Relaxed surfaces of Ba2BiGa11O20 (Cm)

Miller indices refer to the conventional cell with roughly a = 15.9 Å, b = 11.9 Å, c = 5.2 Å, beta = 108.1°. A slab's termination, or an adsorbate's site, needn't be the most stable one. Unless it was free, the lattice is the bulk crystal's, which may come from another functional.

A (100) slab (4 Ba, 2 Bi, 22 Ga and 40 O atoms), relaxed in r2SCAN with the first 30 atoms held:
68
Lattice="5.1171 0 0 0 11.7331 0 0 0 30.3222" pbc="T T F"
O 0.725 0 12.589
O 3.336 1.382 12.626
O 0.557 2.943 12.633
O 0.557 8.79 12.633
O 3.336 10.351 12.626
O 0.058 5.867 12.846
Ga 2.168 2.499 13.448
Ga 2.168 9.234 13.448
O 2.946 4.141 13.616
Ga 4.787 4.252 13.623
Ga 4.787 7.481 13.623
O 2.946 7.593 13.616
Bi 0.047 0 14.6
O 1.575 1.55 14.961
O 1.575 10.183 14.961
O 0.19 4.306 15.361
O 0.19 7.428 15.361
Ba 2.413 5.867 15.697
Ga 2.26 1.617 16.707
O 4.075 1.738 16.683
O 4.075 9.995 16.683
Ga 2.26 10.116 16.707
Ga 4.88 3.389 16.867
Ga 4.88 8.344 16.867
O 1.735 0 17.359
O 1.407 2.963 17.658
O 1.407 8.77 17.658
O 3.85 4.483 17.925
O 3.85 7.25 17.925
O 1.366 5.867 18.029
O 3.806 2.569 8.275
O 3.806 9.164 8.275
Ba 5.013 0 8.35
Ga 4.671 4.1 9.144
Ga 4.671 7.633 9.144
O 4.116 5.867 9.19
O 1.346 4.098 9.332
O 1.346 7.635 9.332
Ga 2.445 2.687 9.577
Ga 2.445 9.046 9.577
O 1.368 1.365 10.344
O 1.368 10.369 10.344
O 4.01 0 10.535
O 3.851 3.271 10.719
O 3.851 8.462 10.719
Ba 2.327 5.867 11.252
Ga 4.82 1.715 11.44
Ga 4.82 10.018 11.44
Ga 2.358 0 11.523
Ba 4.603 0 18.805
Ga 2.194 4.311 18.894
Ga 2.194 7.422 18.894
Ga 4.82 5.867 18.982
O 3.055 2.849 20.004
O 3.121 5.867 20.031
O 3.055 8.884 20.004
O 0.636 4.448 20.055
O 0.636 7.285 20.055
O 2.639 0 20.596
Ga 1.977 1.655 20.774
Ga 1.977 10.078 20.774
Ga 4.593 3.421 21.007
Ga 4.593 8.312 21.007
O 0.265 1.746 21.103
O 0.265 9.987 21.103
Bi 2.599 5.867 22.104
O 3.872 4.255 22.428
O 3.872 7.478 22.428

A (001) slab (6 Ba, 3 Bi, 33 Ga and 60 O atoms), relaxed in r2SCAN with the first 48 atoms held:
102
Lattice="9.7905 0 0 -2.7599 9.3935 0 0 0 30.9603" pbc="T T F"
Ga 1.239 1.09 12.711
O -1.972 6.854 12.673
Ga 6.334 7.898 12.711
O -0.101 9.353 12.673
Bi 4.624 3.867 12.771
O 1.286 6.365 12.975
O -0.727 4.245 13.127
O 2.753 8.894 13.127
O 9.566 0.168 13.319
O 7.141 1.983 13.532
Ga 1.208 4.443 13.481
Ga 3.109 6.982 13.481
O 1.487 2.539 13.859
O 5.014 7.251 13.859
O 3.258 4.889 14.032
O 4.345 2.139 14.114
O 6.203 4.621 14.114
Ga 5.804 0.964 14.231
Ga 7.741 3.553 14.231
Ba -0.234 7.503 14.686
Ga 2.769 2.133 15.142
Ga 5.764 6.136 15.142
O 0.987 4.861 15.372
O 2.645 7.076 15.372
O 2.105 0.581 15.831
O 7.067 7.21 15.831
Ba 9.053 0.552 15.897
O 6.158 0.548 15.966
O 8.241 3.331 15.966
Ga 2.854 5.191 15.965
O 3.099 3.282 16.506
O 4.755 5.495 16.506
Ga -0.222 4.399 16.676
Ga 2.747 8.366 16.676
O -0.716 5.914 17.544
O 1.155 8.413 17.544
Ga 2.495 0.15 17.582
Bi 5.88 2.927 17.641
Ga 7.59 6.958 17.582
O 2.542 5.425 17.846
O 0.529 3.305 17.998
O 4.008 7.954 17.998
O -1.729 8.622 18.19
O 8.397 1.043 18.403
Ga 2.464 3.503 18.352
Ga 4.365 6.042 18.352
O 2.742 1.599 18.73
O 6.27 6.312 18.73
Bi 3.471 4.73 8.149
O 0.364 7.055 8.083
O 3.82 0.36 8.599
O 7.762 5.627 8.599
O 5.931 2.889 8.78
Ga -0.196 5.403 8.797
Ga 1.792 8.058 8.797
O 0.19 3.61 8.951
O 3.62 8.194 8.951
Ga 4.54 1.826 9.349
O 3.091 3.044 9.349
Ga 6.559 4.523 9.349
O 4.981 5.57 9.349
O 2.142 5.725 9.301
Ba -1.306 8.305 9.727
Ga 1.391 3.108 10.216
Ga 4.441 7.183 10.216
O -0.213 5.851 10.66
O 1.356 7.948 10.66
Ba 7.749 1.528 10.814
O 0.814 1.509 10.951
O 5.812 8.187 10.951
Ga 1.672 6.076 11.135
O 4.95 1.52 11.16
O 6.967 4.215 11.16
O 1.866 4.158 11.684
O 3.567 6.431 11.684
Ga -1.516 5.322 11.802
Ga 1.497 9.348 11.802
O 4.522 3.944 18.984
O 5.661 1.241 19.221
Ga -0.723 2.558 19.162
O 7.436 3.613 19.221
Ga 4.373 9.367 19.162
Ba 0.944 6.621 19.312
Ga 4.022 1.319 20.125
O 2.031 4.228 20.11
Ga 6.899 5.162 20.125
O 3.547 6.253 20.11
O 0.19 1.997 20.693
Ga 3.897 4.411 20.706
O 5.168 8.648 20.693
Ba -2.067 8.875 20.725
O -1.407 5.877 20.96
O 0.995 9.087 20.96
O 3.462 2.625 21.42
Ga 1.473 3.078 21.4
O 5.488 5.332 21.42
Ga 4.492 7.112 21.4
Ga -0.231 5.525 22.301
Ga 1.664 8.058 22.301
O 0.734 4.114 22.715
O 3.291 7.529 22.715
O 0.191 7.184 22.834

A (310) slab (6 Ba, 3 Bi, 33 Ga and 60 O atoms), relaxed in r2SCAN with the first 42 atoms held:
102
Lattice="5.1171 0 0 2.4027 19.1158 0 0 0 30.2004" pbc="T T F"
O 5.307 17.553 12.162
O 4.121 3.444 12.534
Ba 2.316 6.66 12.528
O 5.674 9.815 12.479
O 6.692 14.861 12.869
Ga 2.168 10.541 13.057
Bi 5.164 13.292 13.142
O 1.448 2.149 13.373
O 5.175 7.206 13.817
Ga 4.787 8.996 13.901
O 2.946 9.096 13.852
Ga 4.88 17.297 13.906
O 4.081 0.916 14.009
O 1.575 12.006 14.079
Ga 4.897 2.721 14.202
O 4.075 15.705 14.381
Ga 2.26 15.603 14.45
O 3.85 18.717 14.453
O 0.557 4.432 14.761
O 6.524 17.214 14.801
Ga 2.41 1.286 14.883
O 2.946 5.918 15.199
Ga 4.787 6.023 15.162
O 3.336 2.992 15.364
Ga 7.299 18.916 15.441
O 5.307 9.625 15.523
Ga 2.168 4.341 15.685
O 4.075 12.505 15.737
Ga 2.26 12.626 15.712
O 6.852 14.369 15.682
O 0.725 1.705 15.87
O 3.336 0.447 16.443
Ba 2.413 8.319 16.442
Ga 4.88 11.057 16.552
O 5.307 6.751 16.741
O 6.524 11.758 17.114
Ba 4.718 14.973 17.108
O 2.96 18.128 17.059
O 1.575 4.058 17.449
Ga 4.57 18.854 17.636
Bi 5.164 2.49 17.721
O 3.85 10.463 17.953
O 3.056 1.295 7.927
Ba 7.081 17.492 8.341
Ga 2.002 0.643 9.241
Ga 4.138 2.08 9.168
O 4.743 17.915 9.183
O 4.233 11.919 9.339
O 1.733 13.636 9.257
O 0.205 0.633 9.408
O 4.712 3.7 9.447
O 1.506 10.659 9.516
O 4.37 9.049 9.816
Ga 5.075 13.496 9.896
Ga 2.595 9.369 10.095
Ga 2.544 12.212 10.112
Ga 5.195 7.494 10.168
O 1.839 7.739 10.152
O 5.484 15.336 10.234
O 2.763 16.619 10.647
O 2.864 1.55 10.674
Ga 5.072 10.716 10.686
Ga 4.582 16.826 10.693
O 4.496 6.145 11.003
Ga 2.114 14.933 11.005
Ga 5.009 4.346 11.104
O 3.531 13.695 11.156
O 1.67 4.381 11.441
O 5.926 12.381 11.368
O 3.19 10.732 11.482
Ga 2.447 2.855 12.018
Ba 2.436 19.078 12.055
O 2.333 15.435 18.229
Ga 7.144 17.207 18.429
O 5.306 17.37 18.398
Ga 4.928 6.412 18.497
O 1.312 9.35 18.48
O 4.097 4.813 18.629
O 1.539 1.118 18.742
Ga 2.238 11.101 18.739
Ga 2.336 4.765 19.057
O 3.915 7.842 19.136
O 3.007 12.786 19.199
O 1.526 6.452 19.251
Ga 4.855 9.531 19.597
Ga 2.166 8.198 19.816
O 5.347 14.211 19.816
Ga 2.083 14.358 19.757
O 4.283 1.64 19.915
O 5.838 11.392 20.141
O 2.534 17.805 20.075
Ga 0.429 0.431 20.331
O 1.864 3.576 20.308
Ga 2.595 1.966 20.42
O 3.14 9.944 20.358
Ga 4.436 12.738 20.444
O 5.988 8.786 21.02
Ba 4.685 16.514 21.126
O 2.774 15.088 21.215
O 1.824 0.678 21.448
Bi 1.963 10.777 21.905
O 3.618 12.12 21.942

A (31-1) slab (6 Ba, 3 Bi, 33 Ga and 60 O atoms), relaxed in r2SCAN with the first 39 atoms held:
102
Lattice="9.8717 0 0 4.3059 11.527 0 0 0 28.0585" pbc="T T F"
O 9.668 7.4 11.837
Ga 6.533 2.65 11.862
O 5.056 6.157 12.119
O 6.379 0.827 12.175
Ga 4.157 7.762 12.285
Bi 7.963 6.276 12.408
Ga 10.942 8.763 12.55
Ga 7.931 9.746 12.575
O 11.338 5.136 12.719
O 7.042 11.332 12.714
Ba 9.863 0 12.857
Ga 1.253 3.307 13.013
O 7.122 3.617 13.286
O 7.188 8.158 13.26
O 12.119 10.073 13.319
O 2.906 2.634 13.432
O 9.537 9.903 13.401
Ga 10.734 11.381 13.895
Ga 3.172 0.946 14.097
O 4.264 8.109 14.123
O 9.031 5.892 14.3
Ga 10.902 6.092 14.252
O 11.18 7.882 14.329
O 9.985 2.933 14.376
Ba 4.584 4.446 14.408
Ga 8.185 2.807 14.56
O 4.941 0.862 14.68
O 7.752 1.028 14.71
Ga 6.018 7.965 14.714
Ga 12.619 9.062 14.959
O 6.341 6.242 15.207
O 1.969 0.651 15.424
O 2.092 5.28 15.492
O 13.703 10.532 15.638
Ga 7.94 5.601 15.799
O 11.075 10.351 15.773
O 7.786 3.778 16.111
O 6.463 9.108 16.056
Ga 5.564 10.713 16.222
O 7.899 5.797 7.595
O 9.792 2.233 8.639
Ga 6.6 6.69 8.604
O 5.637 8.24 8.62
Ga 9.2 6.162 8.783
Bi 6.331 3.072 8.857
O 10.305 7.619 8.895
O 5.597 5.234 9.11
Ga 9.826 0.571 9.249
Ba 12.746 8.555 9.198
O 5.701 1.052 9.393
O 5.783 11.195 9.413
O 7.887 7.046 9.946
O 12.712 11.239 9.897
O 2.892 5.416 10.02
Ga 6.071 9.427 9.974
O 9.987 5.047 10.051
Ga 9.624 3.253 10.152
Ga 9.243 8.448 10.222
O 7.753 3.063 10.432
Ga 10.965 11.474 10.51
Ga 4.563 5.178 10.648
Ba 3.253 1.31 10.671
O 7.822 9.644 10.652
O 10.603 9.684 10.71
O 5.119 3.334 10.805
Ga 11.398 5.98 11.09
O 4.774 9.154 11.243
O 10.618 2.4 11.418
O 12.271 7.625 11.599
Bi 9.522 9.106 16.492
Ga 8.05 0.151 16.582
Ga 5.02 1.071 16.595
O 4.091 2.614 16.612
O 12.4 8.12 16.582
Ba 1.301 3.135 16.921
O 4.219 5.346 17.209
O 8.649 10.957 17.2
O 6.693 1.34 17.295
O 9.311 1.347 17.262
Ga 2.673 6.332 17.316
O 8.423 6.442 17.325
Ga 7.515 2.98 17.875
O 5.789 10.97 18.042
Ga 4.408 3.721 18.091
O 11.116 5.547 18.081
Ga 12.445 8.901 18.324
O 12.762 10.689 18.374
O 10.475 8.887 18.457
O 9.011 3.67 18.628
O 6.129 3.923 18.627
Ga 9.857 0.372 18.744
Ga 9.422 5.419 18.652
Ba 5.936 6.729 18.72
Ga 7.513 10.714 18.719
O 3.44 7.457 18.895
O 7.651 8.953 19.131
O 3.003 3.271 19.193
Ga 9.171 8.082 19.45
O 3.645 0.413 19.941
Ga 2.463 1.74 19.9
O 0.737 1.304 20.079
O 8.971 6.478 20.102

A (22-1) slab (6 Ba, 3 Bi, 33 Ga and 60 O atoms), relaxed in r2SCAN with the first 43 atoms held:
102
Lattice="9.7905 0 0 0.2484 12.3025 0 0 0 27.6916" pbc="T T F"
O 3.98 9.745 11.619
O 9.892 11.836 11.713
O 2.736 0.172 11.942
Ga 6.498 1.381 11.869
Ga 5.282 8.543 12.05
O 1.983 5.793 12.316
Bi 6.422 5.28 12.397
Ga 9.838 6.194 12.376
O 7.788 6.903 12.358
O 7.038 11.916 12.354
O 4.843 6.804 12.62
Ga 3.456 10.977 12.889
O 0.407 2.413 13.15
Ba 3.249 2.448 13.212
O 0.269 7.946 13.199
O 6.144 2.5 13.258
Ga 8.192 8.618 13.3
O 6.291 9.232 13.389
Ga 3.305 6.245 13.538
O 1.972 10.309 13.692
O 9.56 5.33 14.114
Ga 6.682 11.028 14.084
O 4.777 11.491 14.101
O 8.505 10.25 14.263
O 3.905 4.732 14.354
Ga 1.478 8.697 14.361
Ba 10.025 12.3 14.407
Ga 9.807 3.537 14.56
O 6.701 5.288 14.586
O 2.805 7.482 14.773
Ga 6.795 2.1 14.939
O 7.948 7.88 15.142
O 6.897 0.28 15.164
Ga 8.277 6.099 15.219
O 2.475 0.725 15.338
O 8.387 2.816 15.432
Ga 5.243 4.664 15.588
O 1.481 3.455 15.661
Ga 4.026 11.826 15.769
O 0.727 9.076 16.035
O 5.534 2.896 16.073
Ga 8.583 9.477 16.095
O 6.532 10.186 16.077
O 5.237 6.585 7.82
Ga 6.322 5.398 8.458
O 3.978 9.385 8.542
O 3.126 2.493 8.56
O 6.039 3.652 8.68
O 9.407 3.408 8.752
Bi 7.557 1.691 8.948
Ga 1.47 3.061 9.023
Ga 4.681 7.847 9.02
O 7.827 6.045 9.22
Ba 4.413 11.627 9.201
O 1.946 11.546 9.342
O 1.552 4.88 9.484
O 7.766 11.935 9.512
Ga 4.514 3.046 9.599
Ga 9.464 5.187 9.652
O 3.374 7.143 10.122
Ba 1.719 9.122 10.138
O 5.489 1.589 10.299
O 6.097 7.988 10.409
O 9.742 6.967 10.513
Ga 7.953 7.652 10.519
O 1.156 2.066 10.576
Ga 2.835 5.538 10.636
Ga 1.285 0.177 10.789
O 7.978 2.09 10.981
O 4.095 4.208 10.972
Ga 8.307 11.188 11.101
O 8.336 9.334 11.354
Ga 9.568 2.819 11.527
O 9.138 4.608 11.458
Bi 5.118 8.587 15.699
O 3.587 10.017 16.239
Ga 2.058 1.972 16.683
Ba 2.23 5.43 16.945
O 8.899 5.747 16.922
O 8.832 11.243 16.883
O 4.767 0.26 17.084
O 4.961 5.734 17.057
Ga 6.928 12.096 17.112
Ga 2.067 9.486 17.26
O 0.516 1.352 17.572
O 3.299 2.767 17.71
O 6.939 1.436 17.803
Ga 5.086 2.107 17.76
Ga 0.419 11.928 17.817
O 8.183 8.592 17.859
O 2.481 7.896 18.048
O 5.375 8.437 18.004
Ga 7.981 6.816 18.051
Ba 8.372 3.21 18.202
Ga 6.707 9.63 18.314
O 1.662 10.823 18.383
Ga 4.037 7.51 18.792
O 6.84 11.241 18.845
Ga 5.458 5.102 18.86
O 5.77 3.375 18.974
O 7.122 5.88 19.238
O 4.139 6.044 19.728

A (11-1) slab (6 Ba, 3 Bi, 33 Ga and 60 O atoms), relaxed in r2SCAN with the first 40 atoms held:
102
Lattice="9.7905 0 0 1.5042 9.7564 0 0 0 29.7128" pbc="T T F"
O 8.942 4.323 12.192
Ba 1.993 4.331 12.263
O 4.888 4.362 12.325
Ba 8.521 1.611 12.434
Bi 5.167 7.26 12.59
O 10.518 7.766 12.71
Ga 8.583 8.114 12.918
O 5.641 1.583 13.241
O 6.532 8.776 13.172
O 3.587 8.585 13.377
Ga 2.522 0.653 13.512
O 1.22 1.929 13.572
Ga 5.539 3.352 13.727
Ga 8.552 4.824 13.925
Ga 2.049 7.718 14.012
O 2.649 6.008 14.19
O 8.304 6.653 14.195
O 8.804 9.42 14.347
O 7.132 3.826 14.456
O 5.445 6.434 14.616
Ga 5.432 0.246 14.696
O 10.015 4.329 14.911
O 3.531 0.779 15.013
O 4.278 3.655 15.078
Ga 0.696 2.584 15.215
Ga 3.987 5.474 15.304
Ga 7.022 6.942 15.51
O 1.55 8.391 15.626
O 9.002 1.66 15.703
Ga 10.013 9.671 15.707
O 6.692 8.618 16.118
O 5.745 1.388 16.209
Ga 3.922 2.175 16.34
O 2.017 2.597 16.532
O 7.686 5.941 16.882
Ba 10.528 5.948 16.953
O 3.632 5.979 17.015
Ba 7.265 3.228 17.123
Bi 3.911 8.877 17.279
O 9.262 9.383 17.399
O 1.836 6.325 7.91
Bi 6.268 5.647 8.094
O 4.961 7.312 8.367
O 8.043 6.867 8.493
O 7.397 9.606 8.492
Ga 9.991 6.542 8.617
O 2.622 0.389 8.798
Ga 5.541 9.09 8.872
O 8.147 2.24 9.049
Ga 3.286 6.406 9.018
O 4.322 4.844 9.172
Ga 6.694 1.236 9.439
Ga 9.638 3.099 9.412
O 9.576 4.932 9.548
O 9.968 8.011 9.714
Ga 8.025 8.29 9.905
O 6.748 4.86 10.039
O 1.35 2.684 10.203
O 5.373 2.149 10.335
Ga 1.969 0.937 10.386
Ga 5.178 3.957 10.579
O 6.116 8.717 10.58
O 2.777 6.87 10.722
Ga 8.301 5.375 10.879
O 6.909 0.105 11.046
Ga 1.505 8.173 11.011
O 0.465 0.155 11.068
O 8.039 7.089 11.417
Ga 5.044 0.579 11.711
O 3.208 1.05 11.809
Ga 7.313 9.74 17.625
O 3.783 0.638 17.824
O 4.341 3.207 17.884
O 0.735 0.363 18.003
Ga 1.218 2.141 18.191
O 9.614 3.286 18.404
Ga 4.229 4.946 18.418
O 6.148 1.51 18.741
Ga 7.286 6.401 18.674
O 7.095 8.24 18.814
Ga 10.502 9.303 18.785
O 1.388 7.623 18.877
O 5.867 5.332 19.053
O 4.282 8.185 19.375
Ga 4.25 1.958 19.465
O 2.802 5.356 19.506
O 2.317 2.22 19.61
O 8.587 5.603 19.707
Ga 9.111 3.84 20.126
Ga 2.796 7.201 20.06
Ga 6.878 1.243 20.391
Ga 6.015 8.581 20.35
O 9.668 9.701 20.358
Ga 2.401 3.838 20.597
O 4.977 0.613 20.749
O 7.628 2.906 20.806
O 4.19 3.388 20.819
O 0.739 4.15 21.245
Ba 9.621 7.229 21.492
O 6.588 7.316 21.458
Ba 6.02 4.907 21.619
O 2.258 7.241 21.728

A (10-1) slab (8 Ba, 4 Bi, 44 Ga and 80 O atoms), relaxed in r2SCAN with the first 57 atoms held:
136
Lattice="11.7331 0 0 0 14.9251 0 0 0 26.7205" pbc="T T F"
O 4.483 5.304 11.772
O 7.25 5.304 11.772
O 0 12.664 11.848
O 2.904 13.036 11.881
O 8.83 13.036 11.881
O 4.316 0.81 11.993
O 7.417 0.81 11.993
O 1.738 6.551 11.97
O 9.995 6.551 11.97
O 5.867 13.341 12.203
Ga 3.367 2.336 12.554
Ga 8.366 2.336 12.554
Ga 4.252 9.625 12.618
Ga 7.481 9.625 12.618
Ba 0 4.34 12.66
Ga 1.586 11.799 12.683
Ga 10.147 11.799 12.683
Ga 4.25 14.005 12.714
Ga 7.484 14.005 12.714
Ba 0 0.092 12.846
Ga 5.867 4.271 12.756
Ga 3.389 6.383 12.779
Ga 8.344 6.383 12.779
Bi 0 8.656 13.016
O 5.867 10.409 12.99
O 4.306 7.898 13.174
O 7.428 7.898 13.174
O 1.726 2.184 13.335
O 10.007 2.184 13.335
O 2.943 10.633 13.484
O 8.79 10.633 13.484
O 4.484 3.182 13.705
O 7.249 3.182 13.705
O 0 10.68 13.651
O 1.384 12.82 14.33
O 10.349 12.82 14.33
O 5.867 5.255 14.406
O 2.963 5.627 14.439
O 8.77 5.627 14.439
O 4.129 14.067 14.528
O 7.605 14.067 14.528
O 1.55 8.326 14.551
O 10.183 8.326 14.551
O 0 5.932 14.761
Ga 2.499 9.852 15.112
Ga 9.234 9.852 15.112
Ga 1.615 2.216 15.176
Ga 10.118 2.216 15.176
Ga 4.28 4.39 15.241
Ga 7.453 4.39 15.241
Ba 5.867 11.856 15.218
Ga 1.617 6.596 15.272
Ga 10.116 6.596 15.272
Ga 0 11.787 15.314
Ga 2.477 13.899 15.337
Ga 9.256 13.899 15.337
Ba 5.867 7.608 15.404
Bi 0 8.632 8.258
O 0 10.663 8.784
O 5.867 5.024 9.16
O 1.922 8.509 9.33
O 9.811 8.509 9.33
O 2.87 11.815 9.288
O 8.863 11.815 9.288
O 3.099 5.645 9.421
O 8.634 5.645 9.421
O 0 6.707 9.51
O 4.51 14.134 9.622
O 7.223 14.134 9.622
Ga 2.652 10.133 9.985
Ga 9.081 10.133 9.985
Ba 5.867 11.884 9.991
Ga 2.866 13.517 10.031
Ga 8.868 13.517 10.031
O 1.636 0.001 10.08
O 10.097 0.001 10.08
Ga 4.364 4.438 10.118
Ga 7.37 4.438 10.118
Ga 1.806 6.693 10.1
Ga 9.927 6.693 10.1
Bi 5.867 0.773 10.235
Ga 1.667 1.75 10.229
Ga 10.066 1.75 10.229
Ba 5.867 7.37 10.344
O 0 2.431 10.513
Ga 0 11.293 10.455
O 2.936 2.942 10.767
O 8.797 2.942 10.767
O 4.232 9.603 10.752
O 7.501 9.603 10.752
O 5.867 3.258 11.036
O 1.404 10.432 11.342
O 10.329 10.432 11.342
Bi 5.867 1.432 15.405
O 0 3.026 15.472
O 1.469 0.444 15.576
O 10.264 0.444 15.576
O 2.969 3.193 15.988
O 8.764 3.193 15.988
O 4.042 9.657 16.015
O 7.691 9.657 16.015
O 5.867 3.339 16.144
O 1.393 10.877 16.169
O 10.34 10.877 16.169
O 4.559 5.52 16.826
O 7.174 5.52 16.826
O 4.352 1.036 17.103
O 7.382 1.036 17.103
O 1.752 6.403 17.092
O 9.981 6.403 17.092
O 2.784 13.305 17.131
O 8.949 13.305 17.131
Ga 4.284 14.233 17.514
Ga 7.45 14.233 17.514
O 5.867 13.425 17.572
Ga 3.429 6.634 17.674
Ga 8.304 6.634 17.674
Ga 3.277 2.613 17.788
Ga 8.456 2.613 17.788
Ba 0 4.28 17.782
Ga 1.716 11.686 17.796
Ga 10.018 11.686 17.796
Ba 0 0.375 17.906
Ga 5.867 4.272 17.865
Ga 4.215 9.773 17.935
Ga 7.518 9.773 17.935
O 5.867 10.519 17.92
O 0 12.446 17.92
O 1.608 2.225 18.26
O 10.125 2.225 18.26
O 4.148 8.012 18.451
O 7.585 8.012 18.451
O 4.388 3.632 18.735
O 7.345 3.632 18.735
O 2.922 10.824 18.728
O 8.811 10.824 18.728

A (010) slab (8 Ba, 4 Bi, 44 Ga and 80 O atoms), relaxed in r2SCAN with the first 52 atoms held:
136
Lattice="5.1171 0 0 -0.6235 29.8436 0 0 0 27.5331" pbc="T T F"
O 1.672 1 12.029
O 2.946 5.395 12.041
O 1.36 15.922 12.029
O 2.634 20.317 12.041
Ga 4.975 1.024 12.15
Ga 4.663 15.946 12.15
Ga 4.787 5.401 12.152
O 0.19 7.14 12.206
Ga 2.182 10.69 12.18
O 3.978 14.201 12.216
Ga 4.475 20.323 12.152
O -0.122 22.061 12.206
Ga 1.871 25.612 12.18
O 3.666 29.123 12.216
O 3.85 9.704 12.383
O 0.621 11.866 12.384
O 3.539 24.626 12.383
O 0.31 26.788 12.384
O 4.45 1.677 13.767
Ba 2.316 3.225 13.767
O 0.058 4.625 13.767
Ba 2.413 7.476 13.767
O 1.366 9.808 13.767
Ga 4.813 10.756 13.767
O 3.127 11.829 13.767
Bi 2.45 13.839 13.767
O 4.138 16.599 13.767
Ba 2.004 18.147 13.767
O -0.253 19.547 13.767
Ba 2.101 22.398 13.767
O 1.055 24.73 13.767
Ga 4.501 25.678 13.767
O 2.816 26.751 13.767
Bi 2.138 28.761 13.767
O 0.621 11.866 15.149
O 0.31 26.788 15.149
O 3.85 9.704 15.15
O 3.539 24.626 15.15
O 0.19 7.14 15.328
O 3.978 14.201 15.317
O -0.122 22.061 15.328
O 3.666 29.123 15.317
Ga 4.975 1.024 15.384
Ga 4.787 5.401 15.381
Ga 2.182 10.69 15.353
Ga 4.663 15.946 15.384
Ga 4.475 20.323 15.381
Ga 1.871 25.612 15.353
O 1.672 1 15.505
O 2.946 5.395 15.493
O 1.36 15.922 15.505
O 2.634 20.317 15.493
Ba -0.169 11.312 7.698
O 1.234 8.913 7.766
O 3.902 2.559 7.902
O 0.903 4.51 7.93
Ba 5.053 0.388 8.16
Ga 2.409 3.557 8.176
Bi 0.081 7.251 8.23
O 2.464 11.237 8.412
O 1.394 2.259 9.222
Ga 2.308 9.508 9.209
O 2.124 29.643 9.243
Ga 4.964 3.6 9.257
O 3.375 4.693 9.321
O 0.835 17.03 9.253
O 3.193 19.101 9.267
O 2.583 14.486 9.417
O 4.023 8.664 9.53
O 1.378 21.568 9.545
O 0.266 12.65 9.63
Ga 2.104 12.798 9.619
O 1.5 6.998 9.653
O 3.754 23.686 9.655
O -0.161 28.096 9.712
Ga 4.571 18.063 9.834
Ga 2.119 23.089 9.878
Ga 1.601 28.075 9.924
Ga 2.006 16.053 10.245
Ga 1.997 19.979 10.301
Ga 2.469 1.32 10.386
Ga 2.106 5.477 10.432
O 4.176 1.879 10.71
O 0.599 4.416 10.848
O 1.396 9.548 10.815
O 2.58 26.906 10.82
O 2.999 11.874 10.943
O 3.625 16.825 10.898
O 1.153 24.367 10.886
O 0.37 19.266 10.976
Ga 4.614 23.544 11.248
Ga 4.916 8.706 11.276
Ga 4.595 12.739 11.288
Ga 4.225 27.563 11.312
Ga 4.595 12.739 16.245
Ga 4.225 27.563 16.221
Ga 4.916 8.706 16.257
Ga 4.614 23.544 16.286
O 2.999 11.874 16.591
O 3.625 16.825 16.635
O 0.37 19.266 16.558
O 1.153 24.367 16.648
O 0.599 4.416 16.685
O 1.396 9.548 16.718
O 2.58 26.906 16.713
O 4.176 1.879 16.823
Ga 2.469 1.32 17.147
Ga 2.106 5.477 17.101
Ga 1.997 19.979 17.232
Ga 2.006 16.053 17.288
Ga 1.601 28.075 17.609
Ga 4.571 18.063 17.699
Ga 2.119 23.089 17.655
O -0.161 28.096 17.821
O 1.5 6.998 17.88
O 0.266 12.65 17.903
Ga 2.104 12.798 17.914
O 3.754 23.686 17.878
O 4.023 8.664 18.003
O 1.378 21.568 17.988
O 2.583 14.486 18.116
O 3.375 4.693 18.213
O 1.394 2.259 18.312
Ga 4.964 3.6 18.276
Ga 2.308 9.508 18.324
O 0.835 17.03 18.28
O 3.193 19.101 18.266
O 2.124 29.643 18.291
O 2.464 11.237 19.121
Bi 0.081 7.251 19.303
Ba 5.053 0.388 19.374
Ga 2.409 3.557 19.357
O 3.902 2.559 19.631
O 0.903 4.51 19.603
O 1.234 8.913 19.767
Ba -0.169 11.312 19.835
